Relaxed point defects in HgCdMg2Se4 (P-4m2)

Each is one defect in a periodic cell, named by the atoms that it adds and removes. Nearby atoms may have rearranged, and its site needn't be the most stable one. Unless it was free, the lattice is the bulk crystal's, which may come from another functional.

One interstitial Mg atom (Cd10Hg10Mg21Se40, charge +2), relaxed in r2SCAN+rVV10:
81
Lattice="8.5309 -4.2654 0 4.2654 8.5309 0 0 0 24.0538" pbc="T T T"
Se 0.008 -0.002 0.007
Se 4.226 0.002 0.023
Se 8.498 0.039 0.002
Se 8.544 4.215 0.026
Mg 2.111 0.002 1.515
Hg 8.296 -2.042 1.556
Hg 8.496 2.109 1.649
Hg 4.404 2.246 1.591
Hg 4.049 6.3 1.565
Hg 8.688 6.3 1.583
Se 2.095 2.061 3.103
Se 6.367 6.474 3.103
Se 10.606 2.099 3.24
Se 6.403 2.167 3.243
Se 6.375 -2.133 3.296
Cd 6.384 0.04 4.826
Cd 2.12 4.236 4.803
Cd 10.663 4.222 4.822
Cd 6.403 4.3 4.801
Cd 2.122 0.003 4.883
Se 4.265 0.007 6.343
Se 8.531 -0.014 6.312
Se 4.261 4.266 6.287
Se 8.518 4.282 6.312
Se 12.778 4.26 6.347
Mg 4.265 -2.13 7.789
Mg 8.525 -2.131 7.792
Mg 4.266 2.147 7.782
Mg 8.528 2.134 7.764
Mg 4.261 6.383 7.784
Se 6.395 -2.129 9.181
Se 2.133 2.138 9.172
Se 6.402 2.135 9.165
Se 10.656 2.132 9.166
Se 6.394 6.395 9.173
Mg 2.133 0.002 10.625
Mg 6.398 0.006 10.63
Mg 10.661 0.003 10.629
Mg 6.402 4.263 10.628
Mg 10.665 4.263 10.627
Se 0.001 -0.001 12.043
Se 4.264 0.004 12.045
Se 8.53 0.001 12.045
Se 4.266 4.267 12.041
Se 8.533 4.267 12.044
Mg 4.266 -2.13 13.472
Mg 8.526 -2.133 13.472
Mg 4.26 2.137 13.474
Mg 8.53 2.135 13.471
Mg 4.267 6.398 13.473
Se 6.395 -2.132 14.92
Se 2.125 2.137 14.916
Se 6.396 2.136 14.911
Se 10.661 2.134 14.912
Se 6.4 6.399 14.916
Mg 2.124 0.002 16.313
Mg 6.394 0.005 16.314
Mg 10.647 0.005 16.317
Mg 6.4 4.265 16.316
Mg 10.653 4.263 16.316
Se 4.258 0.008 17.761
Se 8.517 0.012 17.775
Se 4.257 4.269 17.751
Se 8.528 4.256 17.776
Se 12.787 4.261 17.764
Cd 4.25 -2.125 19.256
Cd 8.506 -2.136 19.258
Cd 4.24 2.142 19.26
Cd 8.509 2.133 19.306
Cd 4.253 6.394 19.265
Se 2.105 2.168 20.845
Se 6.39 6.356 20.847
Se 6.378 -2.125 20.871
Se 10.666 2.089 20.873
Se 6.354 2.193 20.875
Hg 2.128 -0.004 22.257
Hg 6.536 0.042 22.303
Hg 10.469 4.243 22.292
Hg 10.625 -0.025 22.447
Hg 6.435 4.295 22.469
Se 4.253 4.264 24.002

One interstitial Mg atom (Cd10Hg10Mg21Se40, charge +1, atomic moments summing to 0.6 μB), relaxed in r2SCAN+rVV10:
81
Lattice="8.5309 -4.2654 0 4.2654 8.5309 0 0 0 24.0538" pbc="T T T"
Se 0.007 0.002 0.01
Se 4.228 0 0.023
Se 8.551 4.218 0.015
Mg 2.111 0.002 1.513
Hg 8.312 -2.035 1.569
Hg 8.502 2.115 1.641
Hg 4.402 2.247 1.594
Hg 4.062 6.295 1.574
Hg 8.683 6.297 1.588
Se 2.099 2.05 3.135
Se 6.371 6.483 3.135
Se 6.377 -2.132 3.316
Se 10.608 2.095 3.259
Se 6.408 2.17 3.261
Cd 6.383 0.041 4.819
Cd 2.118 4.23 4.794
Cd 10.663 4.222 4.815
Cd 6.401 4.304 4.793
Cd 2.122 0.002 4.899
Se 8.532 -0.015 6.331
Se 4.259 4.266 6.305
Se 8.516 4.283 6.331
Se 4.27 0.008 6.372
Se 12.772 4.259 6.375
Mg 4.264 -2.133 7.79
Mg 8.522 -2.129 7.791
Mg 8.526 2.134 7.757
Mg 4.267 2.151 7.782
Mg 4.256 6.38 7.783
Se 6.393 -2.13 9.196
Se 2.132 2.139 9.184
Se 6.402 2.135 9.179
Se 10.651 2.131 9.179
Se 6.391 6.394 9.184
Mg 2.131 0.001 10.622
Mg 6.395 0.007 10.627
Mg 10.658 0.003 10.627
Mg 6.4 4.264 10.627
Mg 10.662 4.262 10.626
Se 4.261 0.004 12.043
Se 8.527 0.001 12.045
Se 4.263 4.267 12.04
Se 8.531 4.267 12.044
Se 4.264 8.529 12.042
Mg 4.264 -2.129 13.471
Mg 8.524 -2.134 13.471
Mg 4.258 2.137 13.473
Mg 8.527 2.134 13.47
Mg 4.265 6.397 13.472
Se 6.394 -2.132 14.904
Se 2.123 2.137 14.901
Se 6.394 2.135 14.896
Se 10.659 2.134 14.897
Se 6.398 6.399 14.9
Mg 2.125 0.002 16.312
Mg 6.394 0.005 16.314
Mg 10.647 0.005 16.317
Mg 6.398 4.265 16.316
Mg 10.653 4.263 16.316
Se 4.258 0.008 17.736
Se 8.517 0.01 17.749
Se 4.257 4.268 17.726
Se 8.527 4.259 17.749
Se 12.787 4.261 17.738
Cd 4.255 -2.124 19.259
Cd 8.504 -2.136 19.26
Cd 4.243 2.141 19.263
Cd 8.511 2.135 19.302
Cd 4.253 6.393 19.265
Se 6.38 -2.126 20.848
Se 10.666 2.088 20.844
Se 2.106 2.166 20.819
Se 6.359 2.191 20.846
Se 6.391 6.361 20.821
Hg 2.128 -0.002 22.275
Hg 6.51 0.043 22.321
Hg 10.506 4.239 22.314
Hg 10.621 -0.025 22.456
Hg 6.435 4.296 22.473
Se 8.491 0.039 24.05
Se 4.254 4.265 23.996

One interstitial Hg atom (Cd10Hg11Mg20Se40, charge +2), relaxed in r2SCAN+rVV10:
81
Lattice="8.5309 -4.2654 0 4.2654 8.5309 0 0 0 24.0538" pbc="T T T"
Se 8.571 4.088 0.013
Se 4.254 4.42 0.018
Hg 8.546 -2.147 0.121
Hg 4.389 2.147 1.26
Hg 8.404 6.363 1.252
Hg 8.429 2.252 1.949
Hg 4.345 6.267 1.956
Hg 8.525 -2.151 3.135
Se 6.201 2.108 3.244
Se 6.588 6.397 3.234
Se 6.07 -2.155 3.32
Se 2.449 2.126 3.315
Se 10.654 2.117 3.307
Cd 6.397 4.257 4.809
Cd 2.236 -0.059 4.895
Cd 6.297 0.029 4.9
Cd 10.584 4.213 4.94
Cd 2.207 4.285 4.938
Se 0.021 0.006 6.308
Se 8.51 -0.03 6.312
Se 8.461 4.214 6.416
Se 4.331 4.293 6.413
Se 4.264 -0.012 6.504
Mg 8.53 -2.146 7.804
Mg 8.511 2.073 7.835
Mg 4.282 6.435 7.832
Mg 4.269 2.165 7.873
Mg 8.527 6.343 7.875
Se 6.417 -2.165 9.215
Se 2.114 2.139 9.213
Se 6.403 2.109 9.245
Se 10.663 2.121 9.191
Se 6.391 6.398 9.243
Mg 2.134 0.007 10.67
Mg 6.398 -0.032 10.671
Mg 10.662 0.001 10.662
Mg 10.667 4.239 10.665
Mg 6.397 4.254 10.674
Se 4.265 -0.013 12.073
Se 8.534 -0.012 12.072
Se 4.261 4.252 12.071
Se 8.535 4.253 12.07
Se 4.264 8.516 12.073
Mg 8.532 -2.146 13.49
Mg 4.267 2.121 13.492
Mg 8.529 2.12 13.491
Mg 4.267 6.384 13.492
Mg 8.531 6.384 13.491
Se 6.399 -2.144 14.92
Se 2.134 2.116 14.922
Se 6.399 2.113 14.924
Se 10.663 2.118 14.92
Se 6.399 6.389 14.923
Mg 2.148 -0.012 16.321
Mg 6.386 -0.017 16.32
Mg 10.644 -0.015 16.311
Mg 6.399 4.251 16.306
Mg 10.685 4.251 16.309
Se 4.256 4.24 17.726
Se 8.543 4.259 17.725
Se 0.019 0.002 17.759
Se 4.267 -0.017 17.783
Se 8.514 -0.032 17.76
Cd 8.478 2.126 19.217
Cd 4.308 6.375 19.215
Cd 8.524 -2.148 19.286
Cd 4.218 2.133 19.26
Cd 8.573 6.363 19.261
Se 10.66 2.113 20.725
Se 6.365 2.219 20.816
Se 6.425 6.275 20.812
Se 6.407 -2.19 20.901
Se 2.117 2.157 20.896
Hg 2.156 -0.09 22.222
Hg 6.425 0.055 22.231
Hg 10.63 4.141 22.35
Hg 2.213 4.349 22.352
Hg 6.415 4.247 22.502
Se 4.279 -0.01 23.896
Se 8.534 0.309 23.965
Se 4.297 8.192 23.96

One interstitial Hg atom (Cd10Hg11Mg20Se40, charge +1, atomic moments summing to 0.6 μB), relaxed in r2SCAN+rVV10:
81
Lattice="8.5309 -4.2654 0 4.2654 8.5309 0 0 0 24.0538" pbc="T T T"
Se 8.567 4.083 0.001
Se 4.254 4.423 0.004
Hg 8.547 -2.147 0.135
Hg 4.373 2.155 1.277
Hg 8.42 6.352 1.273
Hg 8.428 2.25 1.949
Hg 4.35 6.265 1.955
Hg 8.526 -2.148 3.164
Se 6.05 -2.157 3.337
Se 2.471 2.128 3.331
Se 6.191 2.107 3.265
Se 10.655 2.116 3.327
Se 6.599 6.397 3.258
Cd 6.398 4.255 4.808
Cd 2.24 -0.059 4.891
Cd 6.291 0.03 4.896
Cd 10.582 4.211 4.935
Cd 2.212 4.286 4.934
Se 0.022 0.007 6.329
Se 8.51 -0.033 6.332
Se 8.463 4.215 6.44
Se 4.331 4.291 6.438
Se 4.263 -0.012 6.528
Mg 8.53 -2.146 7.804
Mg 8.513 2.071 7.831
Mg 4.281 6.435 7.829
Mg 4.27 2.163 7.874
Mg 8.525 6.343 7.875
Se 6.416 -2.165 9.228
Se 2.114 2.139 9.227
Se 10.663 2.12 9.204
Se 6.405 2.109 9.257
Se 6.389 6.397 9.256
Mg 2.133 0.007 10.668
Mg 6.398 -0.032 10.669
Mg 10.662 0.001 10.661
Mg 10.666 4.239 10.662
Mg 6.398 4.253 10.671
Se 4.265 -0.013 12.073
Se 8.534 -0.012 12.072
Se 4.262 4.252 12.071
Se 8.534 4.253 12.071
Se 4.264 8.516 12.073
Mg 8.532 -2.146 13.489
Mg 4.267 2.121 13.49
Mg 8.529 2.12 13.489
Mg 4.268 6.384 13.49
Mg 8.53 6.384 13.49
Se 6.398 -2.143 14.908
Se 2.134 2.115 14.908
Se 6.398 2.114 14.911
Se 10.663 2.118 14.908
Se 6.399 6.389 14.91
Mg 2.148 -0.012 16.319
Mg 6.385 -0.016 16.319
Mg 10.645 -0.015 16.309
Mg 6.399 4.251 16.305
Mg 10.683 4.252 16.307
Se 0.018 0.002 17.733
Se 8.515 -0.031 17.735
Se 4.256 4.238 17.704
Se 8.542 4.261 17.703
Se 4.266 -0.016 17.761
Cd 8.482 2.127 19.215
Cd 4.308 6.375 19.212
Cd 8.526 -2.148 19.281
Cd 4.221 2.133 19.263
Cd 8.572 6.364 19.264
Se 10.662 2.114 20.699
Se 6.37 2.213 20.79
Se 6.422 6.283 20.786
Se 6.412 -2.188 20.873
Se 2.114 2.156 20.868
Hg 2.167 -0.09 22.243
Hg 6.407 0.055 22.25
Hg 10.621 4.142 22.356
Hg 2.215 4.351 22.355
Hg 6.413 4.249 22.501
Se 4.278 -0.012 23.902
Se 8.532 0.306 23.956
Se 4.296 8.196 23.953

One interstitial Cd atom (Cd11Hg10Mg20Se40, charge +2), relaxed in r2SCAN+rVV10:
81
Lattice="8.5309 -4.2654 0 4.2654 8.5309 0 0 0 24.0538" pbc="T T T"
Se 8.541 0.044 0.006
Se 8.526 4.228 0.006
Cd 2.133 0 1.486
Hg 4.453 -2.222 1.564
Hg 8.343 -2.035 1.566
Hg 8.528 2.135 1.636
Hg 4.424 2.264 1.584
Hg 4.088 6.287 1.57
Se 2.127 2.126 3.16
Se 6.426 2.145 3.23
Se 10.631 2.121 3.23
Se 6.397 6.401 3.153
Se 6.397 -2.132 3.285
Cd 6.386 0.031 4.822
Cd 10.652 0.035 4.841
Cd 6.409 4.232 4.842
Cd 10.676 4.235 4.822
Cd 2.135 -0.009 4.877
Se 4.273 0.005 6.346
Se 8.523 -0.009 6.325
Se 4.265 4.267 6.313
Se 8.54 4.277 6.325
Se 12.79 4.26 6.344
Mg 4.27 -2.131 7.793
Mg 8.528 -2.134 7.791
Mg 4.263 2.141 7.791
Mg 8.531 2.134 7.777
Mg 4.267 6.393 7.792
Se 6.399 -2.132 9.182
Se 2.131 2.136 9.176
Se 6.401 2.136 9.171
Se 10.66 2.131 9.171
Se 6.4 6.396 9.176
Mg 2.133 0 10.626
Mg 6.398 0.004 10.627
Mg 10.661 0.002 10.628
Mg 6.401 4.265 10.628
Mg 10.665 4.262 10.627
Se 4.266 0.003 12.039
Se 8.53 0.001 12.041
Se 4.266 4.266 12.038
Se 8.533 4.266 12.04
Se 4.267 8.528 12.04
Mg 4.268 -2.131 13.462
Mg 8.529 -2.134 13.462
Mg 4.265 2.136 13.465
Mg 8.532 2.133 13.464
Mg 4.268 6.396 13.466
Se 6.399 -2.132 14.906
Se 2.13 2.136 14.902
Se 6.399 2.135 14.902
Se 10.664 2.133 14.903
Se 6.402 6.395 14.904
Mg 2.133 0.001 16.293
Mg 6.403 0.003 16.3
Mg 10.659 0.002 16.303
Mg 6.406 4.264 16.305
Mg 10.66 4.264 16.3
Se 4.265 0.009 17.74
Se 4.266 4.266 17.74
Se 4.267 8.524 17.741
Se 8.528 0.003 17.755
Se 8.536 4.263 17.757
Cd 4.261 -2.119 19.239
Cd 8.536 -2.144 19.239
Cd 4.251 2.136 19.247
Cd 4.279 6.395 19.247
Cd 8.535 2.132 19.269
Se 6.398 -2.13 20.835
Se 10.683 2.09 20.844
Se 2.124 2.169 20.838
Se 6.382 2.175 20.84
Se 6.408 6.364 20.837
Hg 2.142 0 22.258
Hg 6.63 0.027 22.264
Hg 10.433 4.243 22.26
Hg 10.646 -0.013 22.427
Hg 6.429 4.276 22.421
Se 4.33 0.013 24.012
Se 4.271 4.27 23.986
Se 12.736 4.265 24.007

One interstitial Cd atom (Cd11Hg10Mg20Se40, charge +1, atomic moments summing to 0.6 μB), relaxed in r2SCAN+rVV10:
81
Lattice="8.5309 -4.2654 0 4.2654 8.5309 0 0 0 24.0538" pbc="T T T"
Se 8.536 0.041 0.003
Se 8.531 4.23 0.002
Cd 2.134 -0.001 1.471
Hg 4.43 -2.216 1.567
Hg 8.366 -2.043 1.568
Hg 8.528 2.136 1.632
Hg 4.408 2.247 1.588
Hg 4.109 6.299 1.577
Se 2.128 2.126 3.198
Se 6.423 2.142 3.243
Se 10.636 2.123 3.243
Se 6.397 6.402 3.193
Se 6.398 -2.133 3.287
Cd 6.388 0.025 4.811
Cd 10.653 0.032 4.832
Cd 6.407 4.235 4.833
Cd 10.675 4.241 4.812
Cd 2.135 -0.007 4.874
Se 8.523 -0.006 6.343
Se 4.265 4.266 6.336
Se 8.54 4.274 6.342
Se 4.277 0.003 6.364
Se 12.787 4.262 6.364
Mg 4.27 -2.134 7.786
Mg 8.528 -2.131 7.786
Mg 4.264 2.139 7.786
Mg 8.53 2.135 7.773
Mg 4.266 6.393 7.787
Se 6.399 -2.132 9.192
Se 2.131 2.135 9.186
Se 6.401 2.136 9.183
Se 10.66 2.131 9.182
Se 6.4 6.396 9.186
Mg 2.133 0 10.622
Mg 6.398 0.004 10.623
Mg 10.662 0.002 10.624
Mg 6.4 4.265 10.625
Mg 10.665 4.263 10.623
Se 4.266 0.003 12.038
Se 8.53 0.002 12.039
Se 4.265 4.266 12.037
Se 8.533 4.266 12.038
Se 4.266 8.529 12.039
Mg 4.268 -2.131 13.462
Mg 8.529 -2.133 13.462
Mg 4.265 2.135 13.464
Mg 8.532 2.134 13.464
Mg 4.267 6.397 13.465
Se 6.398 -2.132 14.892
Se 2.13 2.136 14.889
Se 6.399 2.134 14.889
Se 10.664 2.133 14.89
Se 6.402 6.396 14.889
Mg 2.133 0.001 16.296
Mg 6.401 0.002 16.303
Mg 10.66 0.002 16.305
Mg 6.403 4.264 16.306
Mg 10.662 4.265 16.303
Se 4.264 0.014 17.721
Se 8.529 -0.001 17.731
Se 4.266 4.266 17.722
Se 8.535 4.268 17.732
Se 4.269 8.519 17.722
Cd 4.26 -2.116 19.244
Cd 8.537 -2.147 19.245
Cd 4.257 2.139 19.259
Cd 8.533 2.133 19.263
Cd 4.273 6.393 19.26
Se 6.398 -2.13 20.802
Se 10.672 2.081 20.82
Se 2.126 2.164 20.825
Se 6.391 2.184 20.817
Se 6.406 6.37 20.823
Hg 2.141 0 22.289
Hg 6.591 0.026 22.284
Hg 10.474 4.243 22.28
Hg 10.644 -0.013 22.445
Hg 6.428 4.277 22.439
Se 4.355 0.011 23.998
Se 4.271 4.269 23.996
Se 12.712 4.265 23.994

Se in place of one Mg atom (Cd10Hg10Mg19Se41, charge +2), relaxed in r2SCAN+rVV10:
80
Lattice="8.5309 -4.2654 0 4.2654 8.5309 0 0 0 24.0538" pbc="T T T"
Hg 8.511 -2.13 1.441
Hg 4.31 2.134 1.513
Hg 8.539 2.139 1.519
Hg 4.232 6.392 1.525
Hg 8.447 6.403 1.519
Se 6.383 -2.132 3.088
Se 2.119 2.142 3.086
Se 6.42 2.138 3.176
Se 10.652 2.133 3.194
Se 6.349 6.402 3.187
Cd 2.246 0.047 4.595
Cd 6.27 -0.031 4.593
Cd 2.259 4.222 4.612
Cd 10.525 4.313 4.604
Cd 6.391 4.265 4.694
Se 8.517 -4.184 6.221
Se 8.526 -0.077 6.219
Se 4.258 0.004 6.298
Se 8.52 4.205 6.292
Se 4.265 4.324 6.296
Mg 4.315 2.166 7.648
Mg 8.468 6.366 7.635
Se 8.521 -2.132 7.706
Mg 8.521 2.117 7.761
Mg 4.27 6.414 7.762
Se 6.385 2.13 9.139
Se 10.661 2.131 9.137
Se 6.408 6.402 9.138
Se 6.34 -2.141 9.194
Se 2.188 2.14 9.207
Mg 6.398 4.266 10.602
Mg 2.122 -0.078 10.667
Mg 6.412 0.079 10.665
Mg 10.655 0.079 10.682
Mg 10.675 4.183 10.678
Se 4.268 -0.003 12.021
Se 4.275 4.251 12.02
Se 8.524 4.282 12.016
Se 8.528 0.004 12.053
Se 4.268 8.527 12.052
Mg 4.269 -2.134 13.512
Mg 8.53 -2.134 13.525
Mg 4.266 2.131 13.509
Mg 8.527 2.152 13.512
Mg 4.27 6.381 13.515
Se 6.395 -2.131 14.92
Se 2.137 2.129 14.916
Se 6.396 2.136 14.915
Se 10.663 2.134 14.91
Se 6.403 6.395 14.915
Mg 2.133 -0.003 16.368
Mg 6.399 0.004 16.368
Mg 10.662 0.001 16.363
Mg 6.397 4.266 16.371
Mg 10.664 4.264 16.368
Se 0 0 17.779
Se 4.266 0 17.779
Se 8.531 0.001 17.778
Se 4.262 4.269 17.778
Se 8.531 4.262 17.78
Cd 8.529 -2.131 19.327
Cd 4.259 2.135 19.325
Cd 8.531 2.13 19.331
Cd 4.261 6.4 19.33
Cd 8.531 6.397 19.326
Se 6.396 -2.133 20.886
Se 2.129 2.136 20.888
Se 6.392 2.134 20.882
Se 10.661 2.134 20.891
Se 6.398 6.398 20.883
Hg 2.137 0 22.426
Hg 6.381 0 22.426
Hg 2.141 4.265 22.437
Hg 6.401 4.265 22.426
Hg 10.651 4.269 22.434
Se 4.259 0 24.042
Se 8.527 0.026 24.025
Se 4.273 4.269 24.044
Se 8.521 4.271 24.048
Se 4.26 8.506 24.029

Se in place of one Mg atom (Cd10Hg10Mg19Se41, charge -2), relaxed in r2SCAN+rVV10:
80
Lattice="8.5309 -4.2654 0 4.2654 8.5309 0 0 0 24.0538" pbc="T T T"
Hg 4.315 -2.152 1.626
Hg 4.272 2.084 1.606
Hg 8.566 2.118 1.581
Hg 4.314 6.379 1.6
Hg 8.572 -2.174 1.655
Se 6.423 2.073 3.114
Se 10.694 2.094 3.112
Se 6.426 -2.147 3.172
Se 2.177 2.113 3.178
Se 6.434 6.408 3.15
Cd 6.373 4.225 4.67
Cd 10.713 4.21 4.74
Cd 2.158 -0.009 4.815
Cd 6.54 -0.004 4.805
Cd 10.592 0.015 4.786
Se 4.277 4.196 6.219
Se 8.499 4.194 6.174
Se 4.277 8.472 6.233
Se 8.576 -0.155 6.343
Se 4.345 -0.054 6.267
Mg 8.587 2.035 7.592
Mg 4.235 6.358 7.632
Mg 4.269 2.083 7.735
Mg 8.717 6.301 7.687
Se 7.025 -2.798 8.236
Se 6.391 6.409 9.024
Se 10.66 2.034 9.113
Se 2.16 2.115 9.054
Se 6.47 2.255 9.08
Se 5.635 -1.738 9.975
Mg 2.182 0.052 10.442
Mg 10.716 4.297 10.352
Mg 2.18 4.155 10.479
Mg 6.438 4.36 10.523
Mg 6.422 0.437 10.821
Se 8.541 -4.242 11.932
Se 8.554 4.2 12.005
Se 4.299 4.317 12.006
Se 8.626 0.06 12.067
Se 4.165 0.178 12.179
Mg 4.311 -2.119 13.309
Mg 8.516 -2.133 13.356
Mg 4.283 6.463 13.375
Mg 8.587 2.162 13.49
Mg 4.221 2.288 13.538
Se 6.434 6.418 14.834
Se 6.403 -2.117 14.852
Se 2.066 2.19 14.932
Se 6.417 2.169 14.915
Se 10.727 2.17 14.923
Mg 2.151 0.008 16.266
Mg 6.401 0.009 16.281
Mg 10.657 0.045 16.341
Mg 6.424 4.32 16.295
Mg 10.691 4.311 16.308
Se 0.032 0.011 17.735
Se 4.274 0.007 17.722
Se 4.288 4.278 17.734
Se 8.554 4.29 17.739
Se 8.517 0.025 17.751
Cd 4.294 -2.112 19.308
Cd 8.567 -2.122 19.3
Cd 4.298 2.138 19.291
Cd 8.549 2.159 19.312
Cd 4.291 6.409 19.302
Se 6.43 -2.133 20.846
Se 2.168 2.138 20.845
Se 6.422 6.399 20.849
Se 6.417 2.132 20.857
Se 10.688 2.128 20.85
Hg 2.156 0.006 22.465
Hg 6.439 -0.002 22.475
Hg 2.158 4.264 22.479
Hg 6.416 4.27 22.471
Hg 10.692 4.264 22.466
Se 0.028 -0.01 24.028
Se 4.291 -0.032 24.017
Se 8.561 -0.044 24.039
Se 4.293 4.238 24.036
Se 8.556 4.26 24.023

Se in place of one Mg atom (Cd10Hg10Mg19Se41, charge +1, atomic moments summing to 0.6 μB), relaxed in r2SCAN+rVV10:
80
Lattice="8.5309 -4.2654 0 4.2654 8.5309 0 0 0 24.0538" pbc="T T T"
Hg 8.498 -2.132 1.513
Hg 4.274 2.146 1.512
Hg 8.507 2.127 1.527
Hg 8.493 6.391 1.543
Hg 4.251 6.407 1.553
Se 6.385 -2.129 3.139
Se 2.124 2.13 3.113
Se 10.64 2.104 3.148
Se 6.389 2.165 3.145
Se 6.38 6.4 3.176
Cd 2.272 0.027 4.643
Cd 6.35 0.019 4.626
Cd 2.275 4.228 4.643
Cd 10.606 4.256 4.624
Cd 6.42 4.27 4.713
Se 8.557 0.072 6.182
Se 4.281 8.462 6.178
Se 4.306 0.005 6.304
Se 8.555 4.244 6.286
Se 4.297 4.286 6.303
Se 8.083 -2.131 7.432
Mg 4.262 2.147 7.72
Mg 8.45 6.384 7.671
Mg 8.535 2.16 7.768
Mg 4.265 6.379 7.768
Se 2.156 2.137 9.165
Se 6.399 2.14 9.153
Se 10.667 2.126 9.166
Se 6.39 6.404 9.168
Se 6.261 -2.135 9.266
Mg 2.135 0.013 10.604
Mg 2.138 4.252 10.616
Mg 6.398 4.269 10.613
Mg 6.418 0.089 10.677
Mg 10.687 4.181 10.687
Se 4.266 -0.002 12.038
Se 4.272 4.261 12.037
Se 8.529 4.272 12.04
Se 0.023 0 12.057
Se 8.549 0.004 12.056
Mg 4.268 -2.131 13.498
Mg 8.534 -2.131 13.504
Mg 4.266 2.135 13.493
Mg 8.537 2.139 13.504
Mg 4.278 6.388 13.497
Se 6.399 -2.131 14.918
Se 2.138 2.132 14.92
Se 6.4 2.133 14.915
Se 10.673 2.136 14.916
Se 6.405 6.395 14.922
Mg 2.134 -0.001 16.358
Mg 6.399 0.002 16.357
Mg 2.135 4.268 16.355
Mg 6.399 4.262 16.36
Mg 10.667 4.267 16.358
Se 0.002 0.001 17.774
Se 4.267 0 17.773
Se 8.533 0.001 17.771
Se 4.266 4.267 17.774
Se 8.533 4.262 17.773
Cd 8.531 -2.131 19.327
Cd 4.261 2.133 19.326
Cd 8.531 2.131 19.33
Cd 4.262 6.399 19.328
Cd 8.531 6.396 19.324
Se 6.397 -2.137 20.878
Se 2.132 2.135 20.882
Se 6.395 2.131 20.878
Se 10.662 2.135 20.882
Se 6.398 6.401 20.876
Hg 2.144 0.001 22.442
Hg 6.389 -0.004 22.438
Hg 2.139 4.268 22.447
Hg 6.404 4.267 22.436
Hg 10.667 4.267 22.449
Se 4.267 -0.005 24.043
Se 8.528 0.002 24.027
Se 4.273 4.285 24.035
Se 8.53 4.266 24.039
Se 4.272 8.523 24.036

Se in place of one Mg atom (Cd10Hg10Mg19Se41, charge -1, atomic moments summing to 0.6 μB), relaxed in r2SCAN+rVV10:
80
Lattice="8.5309 -4.2654 0 4.2654 8.5309 0 0 0 24.0538" pbc="T T T"
Se 4.277 8.498 0.005
Hg 8.505 2.099 1.544
Hg 8.523 -2.164 1.606
Hg 4.276 2.136 1.598
Hg 4.247 6.366 1.63
Hg 8.551 6.382 1.567
Se 10.618 2.037 3.132
Se 2.142 2.154 3.144
Se 6.424 6.372 3.135
Se 6.393 -2.123 3.161
Se 6.41 2.086 3.155
Cd 10.642 4.213 4.637
Cd 2.247 0.008 4.669
Cd 6.396 4.234 4.701
Cd 6.529 -0.015 4.796
Cd 10.615 -0.032 4.818
Se 4.299 8.325 6.045
Se 8.533 4.232 6.241
Se 4.326 0.012 6.262
Se 4.291 4.218 6.255
Se 8.557 -0.124 6.392
Mg 8.493 6.393 7.635
Mg 8.557 2.079 7.662
Mg 4.241 6.366 7.663
Se 7.429 -2.739 7.766
Mg 4.27 2.125 7.762
Se 2.175 2.184 9.101
Se 6.453 2.211 9.139
Se 10.666 2.164 9.136
Se 6.348 6.441 9.104
Se 5.86 -1.966 9.587
Mg 2.169 0.106 10.484
Mg 2.192 4.239 10.516
Mg 6.431 4.342 10.565
Mg 10.7 4.281 10.573
Mg 6.417 0.236 10.731
Se 0.04 0.043 11.996
Se 8.601 0.049 12.043
Se 4.301 4.322 12.03
Se 4.23 0.087 12.097
Se 8.536 4.256 12.062
Mg 4.289 -2.104 13.425
Mg 8.548 -2.103 13.424
Mg 4.296 6.454 13.431
Mg 4.255 2.217 13.483
Mg 8.565 2.155 13.491
Se 6.42 -2.108 14.885
Se 2.124 2.175 14.922
Se 6.41 2.157 14.91
Se 10.71 2.166 14.915
Se 6.423 6.425 14.894
Mg 2.156 0.023 16.317
Mg 6.413 0.017 16.318
Mg 10.681 0.037 16.341
Mg 6.418 4.296 16.322
Mg 10.69 4.301 16.326
Se 8.552 4.282 17.749
Se 0.025 0.017 17.754
Se 4.285 0.011 17.751
Se 8.541 0.021 17.757
Se 4.288 4.279 17.757
Cd 4.284 -2.121 19.317
Cd 8.555 -2.115 19.316
Cd 4.284 2.142 19.316
Cd 8.55 2.153 19.321
Cd 4.287 6.414 19.317
Se 6.418 -2.142 20.861
Se 2.152 2.128 20.868
Se 6.415 2.133 20.865
Se 10.685 2.126 20.865
Se 6.418 6.408 20.866
Hg 2.138 0.001 22.483
Hg 6.397 -0.007 22.457
Hg 2.149 4.259 22.473
Hg 6.412 4.272 22.458
Hg 10.694 4.259 22.467
Se 4.277 0 24.04
Se 8.534 -0.045 24.019
Se 8.549 4.248 24.024
Se 4.287 4.259 24.035
